Relaxed structures: Al

Shear strain was applied to pure Al between [0001] and [11-20]. The strain is the decrease of the right angle between them, in hundredths of a radian. Only the atoms relaxed in the strained cells.

Al (P63/mmc), relaxed in BEEF-vdW (VASP):
{"group": "P6_3/mmc", "cell": {"a": 2.845, "c": 4.68}, "sites": [["Al", "2c", "1/3", "2/3", 0.25]]}

Al (P63/mmc), relaxed in WC (Quantum ESPRESSO):
{"group": "P6_3/mmc", "cell": {"a": 2.851, "c": 4.694}, "sites": [["Al", "2c", "1/3", "2/3", 0.25]]}

Al (P63/mmc), relaxed in LAK (VASP):
{"group": "P6_3/mmc", "cell": {"a": 2.818, "c": 4.626}, "sites": [["Al", "2c", "1/3", "2/3", 0.25]]}

Al (P63/mmc), +1.8% shear strain between [0001] and [11-20], relaxed in r2SCAN (VASP):
{"group": "C2/c", "cell": {"a": 2.821, "b": 4.886, "c": 4.631, "beta": 91.03}, "sites": [["Al", "4e", 0, 0.3336, 0.75]]}

Al (P63/mmc), +1.8% shear strain between [0001] and [11-20], relaxed in PBEsol (VASP):
{"group": "C2/c", "cell": {"a": 2.84, "b": 4.919, "c": 4.672, "beta": 91.03}, "sites": [["Al", "4e", 0, 0.3336, 0.75]]}

Al (P63/mmc), +1.8% shear strain between [0001] and [11-20], relaxed in BEEF-vdW (VASP):
{"group": "C2/c", "cell": {"a": 2.845, "b": 4.927, "c": 4.681, "beta": 91.03}, "sites": [["Al", "4e", 0, 0.3335, 0.75]]}

Al (P63/mmc), +1.8% shear strain between [0001] and [11-20], relaxed in LAK (VASP):
{"group": "C2/c", "cell": {"a": 2.818, "b": 4.881, "c": 4.625, "beta": 91.03}, "sites": [["Al", "4e", 0, 0.3335, 0.75]]}

Al (P63/mmc), +3.6% shear strain between [0001] and [11-20], relaxed in r2SCAN (VASP):
{"group": "C2/c", "cell": {"a": 2.821, "b": 4.886, "c": 4.632, "beta": 92.06}, "sites": [["Al", "4e", 0, 0.3344, 0.75]]}

Al (P63/mmc), +3.6% shear strain between [0001] and [11-20], relaxed in PBEsol (VASP):
{"group": "C2/c", "cell": {"a": 2.84, "b": 4.919, "c": 4.673, "beta": 92.06}, "sites": [["Al", "4e", 0, 0.3342, 0.75]]}

Al (P63/mmc), +3.6% shear strain between [0001] and [11-20], relaxed in BEEF-vdW (VASP):
{"group": "C2/c", "cell": {"a": 2.845, "b": 4.927, "c": 4.682, "beta": 92.06}, "sites": [["Al", "4e", 0, 0.3342, 0.75]]}

Al (P63/mmc), +3.6% shear strain between [0001] and [11-20], relaxed in LAK (VASP):
{"group": "C2/c", "cell": {"a": 2.818, "b": 4.881, "c": 4.625, "beta": 92.06}, "sites": [["Al", "4e", 0, 0.3342, 0.75]]}

Al (P63/mmc), +5.4% shear strain between [0001] and [11-20], relaxed in r2SCAN (VASP):
{"group": "C2/c", "cell": {"a": 2.822, "b": 4.886, "c": 4.633, "beta": 93.09}, "sites": [["Al", "4e", 0, 0.3355, 0.75]]}

Al (P63/mmc), +5.4% shear strain between [0001] and [11-20], relaxed in PBEsol (VASP):
{"group": "C2/c", "cell": {"a": 2.841, "b": 4.919, "c": 4.674, "beta": 93.09}, "sites": [["Al", "4e", 0, 0.3354, 0.75]]}

Al (P63/mmc), +5.4% shear strain between [0001] and [11-20], relaxed in BEEF-vdW (VASP):
{"group": "C2/c", "cell": {"a": 2.846, "b": 4.927, "c": 4.683, "beta": 93.09}, "sites": [["Al", "4e", 0, 0.3354, 0.75]]}

Al (P63/mmc), +5.4% shear strain between [0001] and [11-20], relaxed in WC (Quantum ESPRESSO):
{"group": "C2/c", "cell": {"a": 2.852, "b": 4.938, "c": 4.696, "beta": 93.09}, "sites": [["Al", "4e", 0, 0.3354, 0.75]]}

Al (P63/mmc), +5.4% shear strain between [0001] and [11-20], relaxed in LAK (VASP):
{"group": "C2/c", "cell": {"a": 2.819, "b": 4.881, "c": 4.626, "beta": 93.09}, "sites": [["Al", "4e", 0, 0.3352, 0.75]]}
